Relaxed structures from a DFT study of these cases:
- the reaction C6H13S* → C6H13* + S* at a full inhibitor layer of hexanethiol (bound by HexSH → C6H13S* + ½ H2; 6.1 per nm²) on bare Cu(111)
- the reaction C6H13S* → C6H12 + SH* at a full inhibitor layer of hexanethiol (bound by HexSH → C6H13S* + ½ H2; 6.1 per nm²) on bare Cu(111)

They can include metastable forms and reference structures, such as a clean host or a free molecule. Learned potentials proposed many of the starting structures, and made any amorphous part.

A slab (C48Cu108H105S9), relaxed in r2SCAN+rVV10 with the first 54 atoms held:
270
Lattice="13.0813 0 0 -6.5407 11.3288 0 0 0 32.5" pbc="T T F"
Cu 2.907 0 6
Cu 7.267 0 6
Cu 11.628 0 6
Cu 0.727 1.259 6
Cu 5.087 1.259 6
Cu 9.448 1.259 6
Cu -1.454 2.518 6
Cu 2.907 2.518 6
Cu 7.267 2.518 6
Cu 0.727 3.776 6
Cu 5.087 3.776 6
Cu 9.448 3.776 6
Cu -1.454 5.035 6
Cu 2.907 5.035 6
Cu 7.267 5.035 6
Cu -3.634 6.294 6
Cu 0.727 6.294 6
Cu 5.087 6.294 6
Cu -1.454 7.553 6
Cu 2.907 7.553 6
Cu 7.267 7.553 6
Cu -3.634 8.811 6
Cu 0.727 8.811 6
Cu 5.087 8.811 6
Cu -5.814 10.07 6
Cu -1.453 10.07 6
Cu 2.907 10.07 6
Cu 1.454 0 8.056
Cu 5.814 0 8.056
Cu 10.174 0 8.056
Cu -0.727 1.259 8.056
Cu 3.634 1.259 8.056
Cu 7.994 1.259 8.056
Cu 1.454 2.518 8.056
Cu 5.814 2.518 8.056
Cu 10.174 2.518 8.056
Cu -0.727 3.776 8.056
Cu 3.634 3.776 8.056
Cu 7.994 3.776 8.056
Cu -2.907 5.035 8.056
Cu 1.454 5.035 8.056
Cu 5.814 5.035 8.056
Cu -0.727 6.294 8.056
Cu 3.634 6.294 8.056
Cu 7.994 6.294 8.056
Cu -2.907 7.553 8.056
Cu 1.454 7.553 8.056
Cu 5.814 7.553 8.056
Cu -5.087 8.811 8.056
Cu -0.727 8.811 8.056
Cu 3.634 8.811 8.056
Cu -2.907 10.07 8.056
Cu 1.454 10.07 8.056
Cu 5.814 10.07 8.056
Cu 2.166 1.241 10.091
Cu 6.524 1.247 10.096
Cu 10.89 1.254 10.096
Cu 0.009 2.526 10.107
Cu 4.366 2.509 10.092
Cu 8.721 2.513 10.093
Cu 2.178 3.741 10.111
Cu 6.538 3.759 10.135
Cu 10.899 3.76 10.128
Cu -0.008 5.023 10.114
Cu 4.345 5.022 10.082
Cu 8.702 5.025 10.096
Cu -2.18 6.292 10.092
Cu 2.172 6.297 10.095
Cu 6.535 6.288 10.097
Cu -0.002 7.534 10.137
Cu 4.358 7.539 10.129
Cu 8.717 7.534 10.133
Cu -2.197 8.799 10.097
Cu 2.164 8.804 10.095
Cu 6.525 8.801 10.093
Cu -4.36 10.065 10.092
Cu 0.001 10.066 10.093
Cu 4.362 10.07 10.092
Cu -2.176 11.306 10.137
Cu 2.181 11.314 10.134
Cu 6.541 11.315 10.13
Cu 0.77 1.289 12.143
Cu 9.491 1.293 12.148
Cu -1.44 2.539 12.146
Cu 2.913 2.501 12.139
Cu 7.251 2.522 12.145
Cu 5.022 3.759 12.144
Cu 9.39 3.755 12.139
Cu 2.892 5.025 12.086
Cu -1.421 5.063 12.131
Cu 5.043 6.285 12.148
Cu 9.431 6.293 12.147
Cu -1.518 7.537 12.149
Cu 2.851 7.519 12.146
Cu 7.2 7.523 12.142
Cu -3.607 8.838 12.146
Cu 5.119 8.841 12.14
Cu 0.762 8.854 12.148
Cu 2.904 10.074 12.146
Cu 7.26 10.073 12.143
Cu -3.678 11.304 12.143
Cu 0.677 11.313 12.142
Cu 5.041 11.312 12.143
Cu 5.115 1.28 12.162
Cu 0.748 3.774 12.201
Cu 7.286 5.059 12.152
Cu 0.716 6.323 12.178
Cu -1.453 10.056 12.161
S -0.693 1.21 13.899
S 3.673 1.16 13.939
S 8.029 1.214 13.904
S -2.866 4.965 13.898
S 5.823 4.999 13.918
S -0.651 8.672 13.934
S 3.663 8.736 13.902
S 8.006 8.74 13.903
S 1.022 5.083 14.092
H 2.359 5.119 14.335
H 2.006 2.453 15.125
H 3.592 3.256 15.128
H 7.958 3.21 15.247
H -2.966 6.984 15.205
H -2.323 9.827 15.233
H 1.98 9.857 15.211
H -0.787 10.705 15.223
C 3.078 2.301 15.273
H 6.411 2.346 15.278
H 10.744 2.297 15.276
H -0.798 3.176 15.28
C -3.394 5.988 15.348
H 8.599 6.07 15.292
H 4.244 6.169 15.326
H 5.809 6.983 15.278
C -1.24 9.717 15.342
C 3.056 9.722 15.347
H 6.333 9.806 15.268
H -5.229 10.72 15.262
H 3.536 10.702 15.278
C -1.254 2.187 15.366
C 7.495 2.226 15.358
C 5.323 6.01 15.387
C 7.42 9.72 15.36
H 0.238 1.318 16.639
H 8.991 1.386 16.648
C -0.847 1.481 16.644
C 7.904 1.532 16.643
C 3.394 1.692 16.625
C -2.927 5.337 16.636
H -1.832 5.284 16.637
C 3.391 9.002 16.639
C 7.842 9.032 16.643
H 7.466 0.528 16.666
H 11.78 0.483 16.673
H 2.935 0.697 16.689
H 4.476 1.527 16.702
H 5.311 4.283 16.659
H 9.798 4.3 16.666
H 6.813 5.18 16.688
C 5.723 5.298 16.664
H 2.882 8.03 16.653
H 7.441 8.012 16.659
H -1.291 8.059 16.707
H 4.466 8.787 16.665
H -4.148 8.925 16.654
H 0.227 8.928 16.698
C -0.86 9.066 16.659
H 1.838 2.69 17.742
H 3.369 3.544 17.738
C 2.924 2.543 17.801
H -2.407 10.027 17.818
H -0.885 10.89 17.813
C -1.239 2.262 17.894
C 7.486 2.301 17.892
H 6.398 2.449 17.884
H 10.76 2.443 17.888
H -0.77 3.254 17.867
H 7.924 3.307 17.871
C 5.253 6.033 17.915
C -3.415 6.074 17.879
H 4.16 6.131 17.891
H 8.57 6.13 17.865
H -3.064 7.112 17.856
H 5.646 7.057 17.91
C 3.007 9.803 17.879
C 7.388 9.779 17.893
C -1.32 9.883 17.864
H 6.296 9.892 17.879
H 1.932 10.021 17.862
H -5.288 10.798 17.879
H 3.508 10.78 17.854
C 3.288 1.901 19.134
H 11.768 0.55 19.194
H 7.454 0.589 19.193
H 2.857 0.892 19.177
H 0.23 1.372 19.19
H 8.978 1.446 19.187
C -0.854 1.547 19.181
C 7.891 1.596 19.179
H 4.377 1.757 19.178
H 5.281 4.311 19.206
H 9.782 4.368 19.184
H 6.768 5.23 19.215
C 5.675 5.335 19.201
C -2.96 5.412 19.174
H -1.864 5.369 19.196
H 2.851 8.114 19.206
H 7.407 8.063 19.195
H -1.383 8.231 19.243
H 4.434 8.861 19.185
H -4.177 8.967 19.186
H 0.139 9.096 19.238
C 3.36 9.087 19.177
C 7.813 9.084 19.18
C -0.949 9.238 19.193
H 1.75 2.826 20.318
H 3.268 3.699 20.315
H -0.974 11.053 20.347
C -1.256 2.306 20.438
C 7.471 2.347 20.435
H 6.385 2.494 20.418
H 10.744 2.487 20.416
C 2.838 2.691 20.355
H -0.791 3.298 20.425
H 7.905 3.354 20.412
C -3.467 6.119 20.424
H 4.126 6.157 20.443
H 8.52 6.173 20.388
H 5.605 7.088 20.44
H -3.122 7.159 20.413
C 7.375 9.824 20.436
C 3.002 9.885 20.423
H 6.286 9.95 20.418
C -1.405 10.046 20.402
H 1.928 10.101 20.415
H -2.491 10.187 20.352
H -5.293 10.839 20.416
H 3.498 10.861 20.38
C 5.219 6.061 20.459
H 2.792 1.012 21.73
C -0.886 1.58 21.724
C 7.872 1.644 21.725
H 4.317 1.891 21.727
C 3.231 2.011 21.66
C -3.028 5.448 21.717
C 5.658 5.372 21.743
C 7.791 9.129 21.725
C 3.371 9.178 21.719
C -1.029 9.396 21.726
H 11.717 0.597 21.773
H 7.414 0.653 21.792
H 0.193 1.42 21.79
H 8.955 1.507 21.78
H 5.252 4.359 21.804
H 9.683 4.42 21.774
H 6.747 5.29 21.794
H -1.937 5.406 21.788
H 7.369 8.122 21.785
H 2.868 8.21 21.796
H -1.474 8.401 21.815
H -4.203 9.031 21.787
H 4.448 8.991 21.773
H 0.055 9.277 21.811
H 2.903 2.582 22.531
H -1.194 2.145 22.606
H 7.562 2.215 22.603
H 5.322 5.92 22.627
H -3.399 5.985 22.593
H 7.455 9.684 22.604
H 3.092 9.771 22.592
H -1.367 9.99 22.578

A molecule (C6H12), relaxed in r2SCAN+rVV10:
18
C6H12
C 1.599 -0.481 2.134
C 0.485 0.348 1.51
C 0.143 -0.098 0.094
C -0.978 0.722 -0.525
C -1.372 0.351 -1.919
C -0.833 -0.609 -2.662
H 1.834 -0.144 3.145
H 2.513 -0.417 1.54
H 1.317 -1.534 2.192
H 0.775 1.404 1.494
H -0.413 0.289 2.134
H 1.038 -0.029 -0.534
H -0.141 -1.157 0.106
H -0.703 1.785 -0.513
H -1.869 0.662 0.115
H -2.183 0.941 -2.342
H -1.188 -0.803 -3.667
H -0.024 -1.231 -2.301
